Relaxed point defects in ThAl3 (Pm-3m)

Each is one defect in a periodic cell, named by the atoms that it adds and removes. Nearby atoms may have rearranged, and its site needn't be the most stable one. Unless it was free, the lattice is the bulk crystal's, which may come from another functional.

One Th vacancy (Al36Th11), relaxed in r2SCAN:
47
Lattice="4.4188 8.8377 4.4188 4.4188 4.4188 -8.8377 -8.8377 4.4188 4.4188" pbc="T T T"
Al 2.349 4.419 -6.768
Al 4.412 6.493 -6.763
Al 2.209 2.209 -4.419
Th 0.001 4.419 -4.42
Al 2.215 6.62 -4.437
Th 0.015 8.832 -4.422
Th 4.427 8.838 -4.427
Al 6.763 11.182 -4.412
Al -2.343 8.835 -2.343
Al -2.209 4.419 -2.209
Al 2.2 4.414 -2.209
Al 0.008 6.631 -2.217
Al 4.419 6.628 -2.209
Al 2.208 8.838 -2.208
Al 0.017 11.039 -2.219
Al 4.437 11.056 -2.215
Al 2.209 13.261 -2.2
Al 0.004 2.085 -2.073
Al -2.073 2.085 0.004
Th -4.42 4.419 0.001
Th 0.004 4.446 0.004
Al -2.217 6.631 0.008
Al 2.219 6.637 -0.017
Th -4.422 8.832 0.015
Th 0 8.838 0
Th 4.422 8.844 -0.015
Al -2.219 11.039 0.017
Al 2.217 11.044 -0.008
Th -0.004 13.23 -0.004
Al 2.073 15.591 -0.004
Al -0.004 15.591 2.073
Al -4.419 2.209 2.209
Al -2.209 4.414 2.2
Al 2.209 4.419 2.209
Al -4.437 6.62 2.215
Al -0.017 6.637 2.219
Al -2.208 8.838 2.208
Al -0.008 11.044 2.217
Al -2.2 13.261 2.209
Al -6.768 4.419 2.349
Al 2.343 8.84 2.343
Al -6.763 6.493 4.412
Al -2.209 6.628 4.419
Th -4.427 8.838 4.427
Th -0.015 8.844 4.422
Al -2.215 11.056 4.437
Al -4.412 11.182 6.763

One Al vacancy (Al35Th12), relaxed in r2SCAN:
47
Lattice="4.4188 8.8377 4.4188 4.4188 4.4188 -8.8377 -8.8377 4.4188 4.4188" pbc="T T T"
Th 4.374 4.498 -8.751
Al 2.108 6.63 -6.466
Th 0.104 4.473 -4.478
Th 0.12 8.79 -4.462
Th 4.415 8.753 -4.473
Al 6.648 11.015 -4.51
Al -2.228 6.678 -4.254
Al 2.315 11.112 -4.325
Al 2.247 6.634 -3.641
Al -2.121 4.463 -2.254
Al 0.089 11.022 -2.25
Al 4.382 10.99 -2.256
Al 0.121 2.244 -2.25
Al -4.273 6.592 -2.159
Al -2.106 8.801 -2.237
Al 2.273 9.007 -2.194
Al 6.676 12.577 -2.189
Al 2.253 13.096 -2.214
Al 2.215 4.286 -2.143
Al -0.108 6.585 -2.131
Al -2.2 6.672 -0.084
Th -4.433 8.926 -0.051
Al 2.21 6.587 -0.029
Th 0.071 8.849 0.005
Th 4.463 8.818 0.004
Al 2.311 11.079 -0.029
Th 0.055 13.251 -0.01
Th -4.309 4.336 0.072
Th -0.027 4.344 0.104
Al -6.534 6.573 0.132
Al -2.113 11.043 0.113
Al -2.17 5.102 2.221
Al -4.492 6.688 2.175
Al 0.151 6.664 2.249
Al 2.272 8.723 2.188
Al -2.163 8.803 2.207
Al -4.199 11.049 2.219
Al -0.069 11.057 2.172
Al -2.148 13.296 2.222
Al -6.635 4.554 2.264
Al -2.161 11.05 4.266
Al -6.529 6.599 4.358
Th -4.364 8.863 4.434
Th 0.114 8.927 4.481
Al -6.547 8.953 6.626
Al -0.712 11.048 6.651
Al -4.329 11.093 6.687
